Relaxed structures: Fd-3m Si(110) on Pnma YF3(010)

4 cells of Si(110) on 3 of YF3(010), with [1-10] along [101]; the film is strained by +1.6% and −2.1% in the plane and +0.4% along its normal. The learned potential PET-MAD placed the film on the substrate, for up to three pairs of terminations. DFT then relaxed up to 6 Å on each side of the interface, with the rest of the substrate held and the rest of the film rigid, and the same atoms of each slab alone.

The interface (F108H8Si96Y36), relaxed in r2SCAN+rVV10:
248
Lattice="4.3396 6.3697 0 -8.6792 6.3697 0 0 0 57.6" pbc="T T F"
F -0.599 1.006 6.816
F -1.571 4.191 6.816
F 2.769 4.191 6.816
F -4.939 7.376 6.816
F -0.599 7.376 6.816
F -1.571 10.561 6.816
F -3.891 3.318 8.041
F 0.448 3.318 8.041
F -6.954 6.501 8.041
F -2.614 6.501 8.041
F 1.725 6.501 8.041
F -3.891 9.688 8.041
Y -1.828 2.375 8.085
Y -4.68 5.559 8.084
Y -0.341 5.559 8.084
Y -6.168 8.745 8.085
Y -1.828 8.745 8.085
Y -4.68 11.929 8.084
F -0.55 1.052 9.401
F -1.62 4.237 9.402
F 2.72 4.237 9.402
F -4.889 7.422 9.401
F -0.55 7.422 9.401
F -1.62 10.607 9.402
F -2.689 2.14 10.236
F -3.819 5.327 10.236
F 0.52 5.327 10.236
F -7.028 8.51 10.236
F -2.689 8.51 10.236
F -3.819 11.697 10.236
Y 0.273 0.836 11.527
F -0.369 3.051 11.536
Y -2.446 4.021 11.527
Y 1.893 4.021 11.527
F -6.138 6.234 11.537
F -1.799 6.234 11.537
F 2.541 6.234 11.537
Y -4.067 7.206 11.527
Y 0.272 7.206 11.527
F -4.709 9.421 11.536
F -0.369 9.421 11.536
Y -2.447 10.391 11.527
F -2.68 2.127 12.816
F -3.829 5.311 12.816
F 0.511 5.311 12.816
F -7.02 8.496 12.816
F -2.68 8.496 12.816
F -3.829 11.681 12.816
F -0.511 1.058 13.678
F -1.659 4.243 13.678
F 2.68 4.243 13.678
F -4.85 7.428 13.678
F -0.511 7.428 13.678
F -1.659 10.613 13.678
Y -1.898 2.351 14.956
F -3.97 3.319 14.956
F 0.369 3.319 14.956
Y -4.611 5.535 14.956
Y -0.272 5.535 14.956
F -6.879 6.504 14.956
F -2.539 6.504 14.956
F 1.801 6.504 14.956
Y -6.238 8.72 14.956
Y -1.898 8.72 14.956
F -3.97 9.689 14.956
Y -4.611 11.905 14.956
F -0.511 1.058 16.233
F -1.659 4.243 16.233
F 2.68 4.243 16.233
F -4.85 7.428 16.233
F -0.511 7.428 16.233
F -1.659 10.613 16.233
F -2.68 2.127 17.096
F -3.829 5.311 17.096
F 0.511 5.311 17.096
F -7.02 8.496 17.096
F -2.68 8.496 17.096
F -3.829 11.681 17.096
Y 0.272 0.834 18.373
F -0.369 3.051 18.373
Y -2.441 4.019 18.373
Y 1.898 4.019 18.373
F -6.14 6.235 18.373
F -1.801 6.235 18.373
F 2.539 6.235 18.373
Y -4.068 7.204 18.373
Y 0.272 7.204 18.373
F -4.709 9.42 18.373
F -0.369 9.42 18.373
Y -2.441 10.389 18.373
F -2.68 2.127 19.651
F -3.829 5.311 19.651
F 0.511 5.311 19.651
F -7.02 8.496 19.651
F -2.68 8.496 19.651
F -3.829 11.681 19.651
F -0.511 1.058 20.513
F -1.659 4.243 20.513
F 2.68 4.243 20.513
F -4.85 7.428 20.513
F -0.511 7.428 20.513
F -1.659 10.613 20.513
F -3.994 3.336 21.75
Y -1.911 2.377 21.769
F 0.404 3.318 21.815
Y -4.608 5.534 21.782
Y -0.268 5.549 21.8
F -6.897 6.503 21.825
F -2.56 6.515 21.774
F 1.834 6.497 21.783
Y -6.245 8.702 21.814
Y -1.901 8.703 21.792
F -3.956 9.691 21.808
Y -4.63 11.908 21.809
F -0.486 1.121 23.029
F -1.703 10.608 23.047
F 2.732 4.159 23.088
F -1.627 4.257 23.074
F -4.865 7.42 23.099
F -0.548 7.437 23.057
F -2.762 2.193 23.804
F 0.575 5.357 23.838
F -3.848 5.277 23.888
F -2.692 8.472 24.042
F -3.898 11.728 24.085
F -6.931 8.433 24.216
F 2.589 6.137 25.061
Y -2.414 10.395 25.137
Y -0.021 1.03 25.24
F -0.183 3.224 25.181
Y 1.906 4.081 25.247
F -1.799 6.253 25.183
Y 0.362 7.209 25.228
Y -2.387 4.059 25.273
F -6.249 6.165 25.294
Y -4.129 7.103 25.276
F -0.449 9.337 25.317
F -4.565 9.429 25.404
F -2.071 1.971 26.047
F -3.995 5.213 26.337
F 0.529 5.389 26.334
F -2.69 7.752 27.09
F -5.248 7.428 27.243
F -2.944 10.62 27.271
Si 0.342 0.735 28.183
Si 2.523 3.893 28.184
Si -1.813 4.696 28.208
Si 0.259 7.884 28.239
Si -1.901 7.065 28.506
Si -6.192 7.957 28.564
Si -4.019 11.152 28.562
Si -3.801 3.734 28.865
Si -0.751 1.537 30.139
Si 1.459 4.71 30.141
Si -0.748 3.908 30.168
Si 1.393 7.081 30.155
Si -5.17 4.761 30.372
Si -5.129 7.096 30.417
Si -2.973 7.905 30.366
Si -2.965 10.252 30.408
Si 0.247 0.751 32.153
Si -3.979 3.864 32.217
Si 2.43 3.936 32.165
Si -1.791 4.69 32.154
Si -1.821 7.061 32.218
Si 0.373 7.863 32.152
Si -6.254 7.941 32.257
Si -4.071 11.126 32.252
Si -0.767 1.533 34.125
Si -0.781 3.902 34.126
Si -5.107 4.718 34.125
Si 1.403 4.718 34.125
Si -5.121 7.087 34.126
Si 1.388 7.087 34.126
Si -2.937 7.903 34.125
Si -2.951 10.272 34.126
Si 0.303 0.717 36.054
Si -4.036 3.902 36.054
Si 2.473 3.902 36.054
Si -1.852 4.718 36.053
Si -1.866 7.087 36.054
Si -6.192 7.903 36.053
Si 0.318 7.903 36.053
Si -4.022 11.088 36.053
Si -0.767 1.533 37.981
Si -0.781 3.902 37.981
Si -5.107 4.718 37.981
Si 1.403 4.718 37.981
Si -5.121 7.087 37.981
Si 1.388 7.087 37.981
Si -2.937 7.903 37.981
Si -2.951 10.272 37.981
Si 0.303 0.717 39.909
Si -4.036 3.902 39.909
Si 2.473 3.902 39.909
Si -1.852 4.718 39.908
Si -1.866 7.087 39.909
Si -6.192 7.903 39.908
Si 0.318 7.903 39.908
Si -4.022 11.088 39.908
Si -0.767 1.533 41.836
Si -0.781 3.902 41.837
Si -5.107 4.718 41.836
Si 1.403 4.718 41.836
Si -5.121 7.087 41.837
Si 1.388 7.087 41.837
Si -2.937 7.903 41.836
Si -2.951 10.272 41.837
Si 0.303 0.717 43.764
Si -4.036 3.902 43.764
Si 2.473 3.902 43.764
Si -1.852 4.718 43.764
Si -1.866 7.087 43.764
Si -6.192 7.903 43.764
Si 0.318 7.903 43.764
Si -4.022 11.088 43.764
Si -0.767 1.538 45.684
Si -0.779 3.905 45.685
Si -5.107 4.723 45.684
Si 1.403 4.722 45.684
Si -5.119 7.09 45.685
Si 1.391 7.09 45.685
Si -2.937 7.907 45.684
Si -2.949 10.275 45.685
Si 0.304 0.723 47.607
Si -4.035 3.908 47.607
Si 2.474 3.908 47.607
Si -1.85 4.727 47.606
Si -1.865 7.093 47.607
Si -6.19 7.912 47.606
Si 0.319 7.912 47.606
Si -4.02 11.097 47.606
Si -0.773 1.553 49.517
Si -0.776 3.9 49.518
Si -5.112 4.738 49.517
Si 1.397 4.738 49.517
Si -5.116 7.085 49.518
Si 1.393 7.085 49.518
Si -2.942 7.923 49.517
Si -2.946 10.27 49.518
H -0.032 1.078 50.726
H -4.372 4.262 50.726
H 2.138 4.262 50.726
H -1.517 4.379 50.724
H -2.202 7.447 50.726
H -5.856 7.564 50.724
H 0.653 7.564 50.724
H -3.687 10.749 50.724

The strained slab of Fd-3m Si(110) alone (H8Si96), relaxed in r2SCAN+rVV10:
104
Lattice="4.3396 6.3697 0 -8.6792 6.3697 0 0 0 35.84" pbc="T T F"
Si 0.015 0.702 6.6
Si 2.185 3.887 6.6
Si -1.562 4.726 6.641
Si 0.608 7.911 6.642
Si -3.542 3.78 7.371
Si -1.372 6.964 7.371
Si -6.687 8.012 7.351
Si -4.517 11.197 7.351
Si -0.698 1.546 8.72
Si -0.756 3.911 8.724
Si 1.472 4.731 8.72
Si 1.414 7.096 8.724
Si -5.108 4.74 8.777
Si -5.114 7.078 8.78
Si -2.938 7.925 8.777
Si -2.944 10.263 8.78
Si 0.312 0.739 10.693
Si -4.001 3.894 10.708
Si 2.482 3.924 10.693
Si -1.802 4.706 10.686
Si -1.831 7.079 10.708
Si -6.177 7.923 10.723
Si 0.367 7.89 10.686
Si -4.007 11.108 10.723
Si -0.74 1.539 12.638
Si -0.754 3.908 12.639
Si -5.079 4.724 12.638
Si 1.43 4.724 12.638
Si -5.093 7.093 12.639
Si 1.416 7.093 12.639
Si -2.909 7.909 12.638
Si -2.924 10.278 12.639
Si 0.331 0.723 14.567
Si -4.009 3.908 14.567
Si 2.501 3.908 14.567
Si -1.824 4.724 14.566
Si -1.839 7.093 14.567
Si -6.164 7.909 14.566
Si 0.345 7.909 14.566
Si -3.994 11.093 14.566
Si -0.74 1.539 16.494
Si -0.754 3.908 16.494
Si -5.079 4.724 16.494
Si 1.43 4.724 16.494
Si -5.093 7.093 16.494
Si 1.416 7.093 16.494
Si -2.909 7.909 16.494
Si -2.924 10.278 16.494
Si 0.331 0.723 18.422
Si -4.009 3.908 18.422
Si 2.501 3.908 18.422
Si -1.824 4.724 18.422
Si -1.839 7.093 18.422
Si -6.164 7.909 18.422
Si 0.345 7.909 18.422
Si -3.994 11.093 18.422
Si -0.74 1.539 20.349
Si -0.754 3.908 20.35
Si -5.079 4.724 20.349
Si 1.43 4.724 20.349
Si -5.093 7.093 20.35
Si 1.416 7.093 20.35
Si -2.909 7.909 20.349
Si -2.924 10.278 20.35
Si 0.331 0.723 22.278
Si -4.009 3.908 22.278
Si 2.501 3.908 22.278
Si -1.824 4.724 22.277
Si -1.839 7.093 22.278
Si -6.164 7.909 22.277
Si 0.345 7.909 22.277
Si -3.994 11.093 22.277
Si -0.74 1.543 24.198
Si -0.752 3.911 24.198
Si -5.079 4.728 24.198
Si 1.43 4.728 24.198
Si -5.091 7.096 24.198
Si 1.418 7.096 24.198
Si -2.91 7.913 24.198
Si -2.921 10.28 24.198
Si 0.332 0.728 26.12
Si -4.008 3.913 26.12
Si 2.502 3.913 26.12
Si -1.823 4.733 26.119
Si -1.838 7.098 26.12
Si -6.162 7.918 26.119
Si 0.347 7.917 26.119
Si -3.993 11.102 26.119
Si -0.745 1.558 28.03
Si -0.749 3.905 28.031
Si -5.085 4.743 28.03
Si 1.425 4.743 28.03
Si -5.089 7.09 28.031
Si 1.421 7.09 28.031
Si -2.915 7.928 28.03
Si -2.919 10.275 28.031
H -0.005 1.083 29.239
H -4.345 4.268 29.239
H 2.165 4.268 29.239
H -1.489 4.385 29.237
H -2.175 7.453 29.239
H -5.829 7.57 29.237
H 0.681 7.57 29.237
H -3.659 10.755 29.237
